Relaxed structures from a DFT study of an O vacancy near the interface of amorphous Al2O3 on amorphous InGa3Zn2O8

They can include metastable forms and reference structures, such as a clean host or a free molecule. Learned potentials proposed many of the starting structures, and made any amorphous part.

A periodic cell (Al104Ga60In20O315Zn40), relaxed in HSE06:
539
Lattice="11 11 0 -11 11 0 0 0 25.3497" pbc="T T T"
Ga -2.636 3.934 0.215
O -3.144 9.358 0.224
O 7.856 9.357 0.222
Ga -2.637 14.93 0.211
O 0.271 9.897 0.27
O 0.269 20.891 0.267
In 2.517 3.894 0.405
In 2.518 14.897 0.388
O -5.396 7.187 0.709
O 5.602 7.184 0.699
Zn -3.48 11.301 0.693
Zn 7.525 11.303 0.695
Zn -7.419 11.684 0.671
Zn 3.579 11.689 0.669
Ga -1.426 9.083 0.923
Ga -5.467 16.234 0.946
Ga 5.532 16.236 0.945
Ga -1.426 20.078 0.919
Ga 3.43 7.326 0.982
Ga 3.43 18.328 0.981
O -2.065 5.488 1.147
O 3.676 5.459 1.122
O -2.067 16.486 1.138
O 3.675 16.461 1.115
In -0.035 6.187 1.236
O 1.503 7.712 1.177
O -5.225 14.184 1.196
O 5.775 14.185 1.192
In -0.037 17.182 1.223
O 1.502 18.707 1.172
O -2.027 2.857 1.593
O -2.022 13.857 1.59
Zn -0.073 13.883 1.64
O 0.329 0.989 1.725
Zn -0.078 2.877 1.652
O -7.73 10.126 1.747
O 3.272 10.129 1.744
O 0.332 11.995 1.722
O -8.042 13.304 1.676
O 2.956 13.311 1.669
Zn -9.571 9.686 1.878
Zn 1.431 9.691 1.881
O -2.03 10.54 2.14
O 8.971 10.535 2.138
O -4.728 11.354 2.192
O 6.275 11.356 2.192
O 0.726 4.482 2.345
O -1.134 7.799 2.327
O 0.728 15.486 2.337
O -1.134 18.793 2.321
Ga -4.963 13.098 2.613
Ga 6.039 13.101 2.61
O -7.081 7.818 2.749
O 3.922 7.82 2.746
O -5.023 5.515 2.781
Zn -2.706 6.42 2.765
O -5.021 16.516 2.781
Zn -2.707 17.413 2.762
O -3.765 8.005 3.101
O 7.237 8.002 3.097
Ga -0.718 11.39 3.12
Ga 10.28 11.383 3.125
Zn -2.326 3.682 3.267
Ga -5.399 7.292 3.313
Ga 5.602 7.293 3.315
Zn -2.32 14.672 3.269
Ga -7.162 9.887 3.457
Ga 3.84 9.89 3.454
In -3.723 10.01 3.471
In 7.278 10.008 3.468
Ga -8.183 13.024 3.459
Ga 2.818 13.029 3.452
O 0.367 9.846 3.585
O 0.366 20.84 3.585
O 0.941 6.738 3.893
O -3.724 13.447 3.933
O -6.354 13.546 3.858
O 4.647 13.548 3.854
O 7.276 13.452 3.933
Zn -6.236 15.581 3.902
Zn 4.764 15.582 3.904
O 0.941 17.736 3.896
Ga -0.297 8.089 3.96
Ga -0.3 19.083 3.955
Ga 1.252 4.828 4.078
O -8.143 11.364 4.142
O 2.86 11.369 4.138
Ga 1.25 15.827 4.073
O -0.998 1.829 4.281
O -2.315 5.245 4.3
Zn 2.797 7.144 4.29
O -1.001 12.831 4.281
O -2.315 16.239 4.297
Zn 2.796 18.141 4.294
O -5.593 9.759 4.388
O 5.409 9.758 4.385
O 1.752 2.963 4.579
O 1.75 13.964 4.572
O 3.094 5.216 4.661
O 3.093 16.214 4.662
O 8.609 10.674 4.95
O -8.055 8.923 5.014
O 2.946 8.926 5.01
O -2.395 10.673 4.955
O -5.877 7.22 5.142
O 5.122 7.221 5.141
Zn -9.416 10.341 5.115
Zn 1.588 10.348 5.113
Ga -2.702 12.518 5.206
Ga 8.3 12.52 5.202
O -0.971 8.033 5.637
Ga -5.53 13.462 5.563
Ga 5.47 13.461 5.559
O -5.101 15.265 5.616
O 5.898 15.266 5.619
O -0.976 19.029 5.632
O 0.517 4.705 5.821
O 0.516 15.704 5.818
Zn -0.299 2.909 5.862
Zn -0.303 13.911 5.864
Ga -6.401 8.85 5.962
Ga 4.599 8.852 5.959
O -4.366 12.166 6.116
O 6.635 12.165 6.111
In -3.197 4.98 6.2
In -3.195 15.978 6.2
Zn 4.803 5.864 6.412
Zn 4.801 16.865 6.416
O -2.251 2.859 6.49
In 2.432 3.871 6.519
O -2.252 13.856 6.492
In 2.43 14.871 6.516
Zn -0.256 6.346 6.588
Zn -0.256 17.345 6.586
In -1.89 9.581 6.707
In 9.111 9.58 6.703
O 0.585 10.306 6.706
O -6.959 13.451 6.742
O 4.04 13.451 6.737
O 0.581 21.304 6.708
O -6.47 10.441 6.986
O 4.531 10.443 6.983
O -3.909 9.184 7.242
O 7.093 9.184 7.234
Ga -4.702 10.823 7.374
Ga 6.299 10.823 7.371
O 0.958 2.483 7.453
O -1.822 5.729 7.462
O 1.315 7.075 7.496
O 0.955 13.484 7.455
O -1.818 16.723 7.462
O 1.314 18.074 7.494
O 3.62 5.096 7.731
O -4.696 6.015 7.656
O 3.615 16.096 7.732
O -4.694 17.015 7.651
O -6.783 8.048 7.775
O 4.219 8.05 7.772
Ga 0.855 8.769 7.795
Zn -9.505 11.61 7.782
Zn 1.495 11.613 7.782
Ga 0.853 19.767 7.797
O -2.13 11.269 8.089
O 8.87 11.27 8.084
Ga 4.441 12.929 8.446
O -0.89 8.869 8.484
Ga -6.56 12.927 8.451
In -2.959 13.217 8.479
In 8.043 13.219 8.475
O -0.893 19.864 8.481
Zn 2.879 6.709 8.698
Ga -7.14 9.785 8.662
Ga 3.863 9.787 8.66
O -4.879 12.166 8.699
O 6.124 12.17 8.693
Zn 2.872 17.706 8.7
In -4.827 7.828 8.779
In 6.177 7.828 8.774
O -8.959 9.529 8.926
O 2.043 9.53 8.924
O -7.849 11.741 8.893
O 3.153 11.742 8.891
Ga -5.551 15.837 8.942
Ga 5.452 15.838 8.948
O -3.875 3.991 9.067
O -3.879 14.991 9.06
Ga 0.376 2.754 9.226
Zn -2.218 5.132 9.232
Ga 0.367 13.752 9.228
Zn -2.222 16.132 9.233
O -1.351 3.22 9.524
O -1.357 14.218 9.53
O -5.532 9.699 9.635
O 5.477 9.702 9.625
O 0.267 0.886 9.705
O 0.266 11.882 9.707
O -6.511 14.306 9.653
O 4.489 14.307 9.65
O 1.62 3.966 9.846
Ga -1.395 10.944 9.792
Ga 9.607 10.946 9.785
O 1.61 14.966 9.847
Ga -1.504 7.923 9.927
Ga -1.506 18.92 9.927
O -6.138 6.302 9.966
O 4.861 6.301 9.961
O -3.22 7.32 9.973
O -3.22 18.312 9.968
O -0.93 6.247 10.356
Zn -9.063 11.064 10.383
Zn 1.94 11.061 10.379
O -0.936 17.244 10.365
O 2.123 6.93 10.642
Zn -4.71 11.244 10.569
Zn 6.297 11.244 10.561
O -2.781 12.004 10.568
O 8.225 12.009 10.565
O 2.113 17.926 10.646
Ga 3.091 3.36 10.84
Ga 3.085 14.361 10.832
O -1.197 9.482 10.999
O -1.191 20.486 10.99
In 0.745 5.431 11.169
In 0.737 16.422 11.18
O -8.028 9.812 11.37
O 2.99 9.812 11.359
O -8.547 12.772 11.546
O 2.452 12.772 11.54
In -1.852 2.592 11.664
Zn -3.151 6.317 11.747
In -1.864 13.585 11.677
Ga 4.455 6.367 11.766
Zn -3.145 17.311 11.752
Ga 4.448 17.371 11.77
Ga 2.221 8.287 11.921
Ga 2.205 19.283 11.926
O -0.017 3.554 11.989
O -0.025 14.542 11.998
O 3.569 15.673 12.046
O 3.583 4.669 12.055
O -5.667 12.024 12.081
O 5.337 12.03 12.066
O -2.768 4.462 12.153
O -2.783 15.451 12.164
O -4.912 6.913 12.414
O 6.092 6.914 12.406
Zn 3.7 11.159 12.547
Zn -7.303 11.149 12.559
O -0.677 1.115 12.841
Ga 1.106 1.565 12.846
O -0.684 12.093 12.837
Ga 1.096 12.559 12.833
Ga -1.13 20.102 12.844
Ga -1.125 9.096 12.853
O -2.49 18.858 12.944
O 3.518 7.459 12.991
O -2.487 7.846 12.965
O 0.652 8.324 13.01
O 3.512 18.468 12.991
O 0.637 19.315 13.016
O 0.635 5.651 13.286
O 0.617 16.64 13.295
Ga -4.794 12.857 13.43
Ga 6.207 12.874 13.406
Ga -4.244 8.241 13.549
Ga 6.758 8.24 13.544
O -9.008 11.088 13.548
O 1.993 11.084 13.531
O -2.952 13.095 13.623
O 8.05 13.119 13.616
Al 0.077 4.061 13.704
O -4.98 14.665 13.707
O 6.019 14.682 13.67
Al 0.068 15.048 13.719
Al -3.154 4.094 13.837
Zn 4.156 4.162 13.794
O -4.422 10.034 13.791
O 6.587 10.038 13.777
Zn 4.144 15.147 13.777
Al -3.161 15.099 13.856
O 1.319 2.876 14.086
O 1.31 13.857 14.081
Al 0.736 7.053 14.29
Al 0.704 18.042 14.299
O -1.258 10.021 14.436
O 9.742 10.036 14.421
O -1.432 4.035 14.608
Ga -1.537 11.94 14.588
Ga 9.469 11.956 14.586
O -1.446 15.002 14.612
O -3.47 5.608 14.8
Al -7.239 7.499 14.836
Al 3.79 7.491 14.835
O -3.465 16.633 14.787
O 4.24 16.711 15.028
O 4.268 5.708 15.059
O -5.194 7.614 15.1
O 5.802 7.629 15.095
O -7.603 9.303 15.097
O 3.397 9.297 15.088
O -5.451 12.361 15.137
O 5.545 12.371 15.109
Al -8.96 10.482 15.177
Al 2.041 10.477 15.159
O 2.136 6.774 15.264
O -0.635 7.282 15.338
Al -4.495 10.839 15.326
Al 6.508 10.856 15.304
O 2.114 17.781 15.265
O -0.661 18.275 15.354
O 3.348 3.436 15.52
O 3.344 14.43 15.495
Al -5.088 5.795 15.631
Al -2.197 6.495 15.746
Al -5.052 16.779 15.672
Al -2.237 17.498 15.804
O -0.424 1.913 15.891
Al 1.494 2.526 15.859
Al 2.61 5.128 15.904
Al -1.008 8.996 15.943
O -2.899 11.352 15.918
O 8.098 11.385 15.904
O -0.429 12.897 15.894
Al 1.486 13.516 15.852
Al 2.597 16.124 15.885
Al -1.014 20.002 15.917
O 0.718 9.654 16.047
O 2.334 11.964 16.045
O 0.908 4.288 16.134
O -2.687 8.219 16.098
O -8.671 11.973 16.056
O 0.92 15.284 16.113
O -2.69 19.259 16.091
O 0.703 20.664 16.054
Al -6.139 13.717 16.189
Al 4.839 13.702 16.169
Al -1.113 3.572 16.403
Al -1.165 14.541 16.402
O -5.22 9.801 16.523
O 5.772 9.835 16.508
O -5.093 15.134 16.525
O 5.877 15.127 16.479
Al -4.361 8.216 16.744
Al 6.634 8.26 16.723
Al -6.886 9.364 16.737
Al 4.113 9.372 16.722
O -1.942 5.183 16.939
O -2.825 2.876 16.955
O -6.889 7.652 17.001
O 4.123 7.666 17.015
O -2.834 13.838 16.976
O -1.95 16.154 16.951
O -4.241 6.376 17.177
O -4.213 17.448 17.168
Al -3.606 4.421 17.364
Al -2.935 12.181 17.488
Al 8.067 12.216 17.476
O 2.725 5.323 17.643
O -8.049 10.205 17.632
O 2.962 10.203 17.637
Al -3.635 15.333 17.601
O 2.735 16.312 17.625
O -6.591 12.947 17.671
O 4.407 12.948 17.661
O 1.64 2.535 17.819
Al 1.214 9.62 17.779
O 1.648 13.526 17.805
Al 1.202 20.624 17.788
Al -8.223 12.032 17.925
Al 2.781 12.027 17.919
O -0.712 9.109 18.111
O -0.715 20.107 18.142
O -0.6 3.465 18.222
Al 1.261 4.354 18.227
Al 2.974 6.994 18.163
O 1.506 7.96 18.247
O -0.577 14.456 18.203
Al 1.276 15.344 18.209
Al 2.961 17.984 18.152
O 1.5 18.961 18.234
O -4.367 11.602 18.34
O 6.639 11.634 18.334
O -4.067 8.534 18.471
O 6.943 8.592 18.455
O -1.53 11.802 18.489
O 9.462 11.815 18.485
Al 0.032 12.797 18.55
Al 0.026 1.809 18.562
O 0.208 5.744 18.574
O -10.018 11.204 18.608
O 0.989 11.196 18.602
O 0.23 16.748 18.561
Al -3.655 6.833 18.936
Al -1.397 16.052 18.899
Al -3.665 17.902 18.898
Al -0.151 18.441 18.946
Al -1.436 5.065 18.959
Al -0.152 7.439 18.954
O -3.401 4.788 19.085
O -1.912 6.869 19.09
O -1.934 17.83 19.064
Al -5.763 12.543 19.215
Al 5.235 12.563 19.211
Al -1.437 10.239 19.348
Al -4.527 10.054 19.401
Al 6.477 10.095 19.395
Al 9.556 10.253 19.355
O -6.189 9.357 19.647
O 4.832 9.362 19.665
O -7.495 11.925 19.669
O 3.51 11.93 19.664
O 3.586 6.808 19.791
O 3.56 17.814 19.782
O 1.947 4.265 20.038
O 1.954 15.257 20.023
O -4.944 6.447 20.096
O 6.091 6.422 20.064
O -4.94 13.914 20.139
O 6.052 13.922 20.13
O -2.934 10.073 20.225
O 8.06 10.084 20.235
O 0.557 1.889 20.277
O 0.562 12.885 20.265
Al -9.93 11.145 20.491
Al 1.073 11.144 20.486
Al 6.23 15.708 20.522
Al -6.005 7.835 20.636
Al 5.01 7.834 20.644
O -8.814 9.736 20.592
O 2.195 9.742 20.595
O -5.178 11.465 20.63
O 5.827 11.477 20.626
Al -4.862 15.695 20.556
O -1.168 15.707 20.644
O -1.13 4.708 20.683
O 0.28 7.498 20.674
Al -7.139 10.459 20.676
Al 3.867 10.467 20.677
O 0.26 18.494 20.667
Al 3.003 5.497 20.792
O -0.467 10.313 20.782
Al 3.015 16.487 20.783
O -0.475 21.324 20.789
Al 1.391 3.058 21.221
Al 1.395 14.055 21.208
O 4.426 4.596 21.385
O 4.444 15.601 21.376
Al 0.133 5.832 21.531
Al 1.817 8.153 21.534
Al -4.337 12.815 21.489
Al 6.661 12.836 21.478
Al 0.12 16.821 21.509
Al 1.811 19.139 21.525
O -4.664 8.608 21.598
O 6.36 8.56 21.609
O 1.893 6.26 21.919
O -7.324 8.211 21.883
O 3.685 8.218 21.884
Al -3.3 9.58 21.889
Al 7.7 9.568 21.894
O 1.882 17.246 21.899
O -3.734 4.881 22.032
O -2.666 13.349 21.975
O 8.334 13.349 21.98
O -3.759 15.872 22.022
Al -2.047 4.223 22.146
Al -2.065 15.217 22.12
O -8.243 13.447 22.241
O 2.757 13.458 22.24
O -9.904 11.378 22.287
O 1.096 11.386 22.282
O 0.513 4.001 22.392
O 0.484 14.994 22.361
O -6.999 10.938 22.478
O 4.004 10.946 22.477
Al -0.287 10.172 22.595
Al 4.209 14.39 22.645
Al -0.288 21.166 22.597
O -1.819 9.06 22.724
Al -6.801 14.378 22.66
O -1.145 17.029 22.746
O -1.817 20.052 22.723
O -1.129 6.042 22.767
O -3.806 11.107 22.849
O -5.303 13.456 22.842
O 5.701 13.456 22.839
O 7.193 11.089 22.857
O 0.897 8.818 23.038
Al -8.437 11.823 23.038
Al 2.564 11.832 23.034
O 0.895 19.808 23.032
Al -4.353 5.772 23.439
O -5.919 6.405 23.424
O 5.077 6.396 23.411
Al -4.354 16.77 23.44
Al -1.676 7.477 23.546
Al -6.713 7.922 23.479
Al 4.287 7.916 23.481
Al -5.539 10.812 23.513
Al 5.46 10.814 23.518
Al -2.474 12.369 23.464
Al 8.516 12.35 23.459
Al -1.676 18.466 23.538
O -1.679 3.786 23.938
O -0.977 11.479 23.871
O 10.021 11.474 23.872
O -1.689 14.774 23.925
O -3.347 7.114 24.03
Al 0.078 14.973 24.039
O -3.346 18.107 24.032
Al 0.087 3.976 24.06
O 5.457 9.15 24.135
O -5.542 9.152 24.137
O -6.905 14.478 24.415
O 4.1 14.482 24.406
O 2.957 8.022 24.635
O 2.958 19.026 24.635
O -8.852 11.561 24.693
O 2.15 11.564 24.689
O -4.311 4.589 24.826
Al 1.122 8.388 24.779
Al -5.242 13.592 24.764
Al 5.759 13.594 24.76
O -4.315 15.584 24.824
Al 1.122 19.383 24.773
O -5.831 11.862 24.9
O 5.169 11.865 24.901
O -3.424 12.911 24.864
O 7.577 12.909 24.861
O 0.964 5.154 25.015
O -0.666 7.706 24.99
Al 6.646 8.191 25.05
O 0.554 13.6 25.048
O 0.958 16.15 24.995
O -0.666 18.697 24.982
O 0.556 2.599 25.062
Al -4.355 8.191 25.052
Al 0.434 0.753 25.211
Al 0.436 11.756 25.207
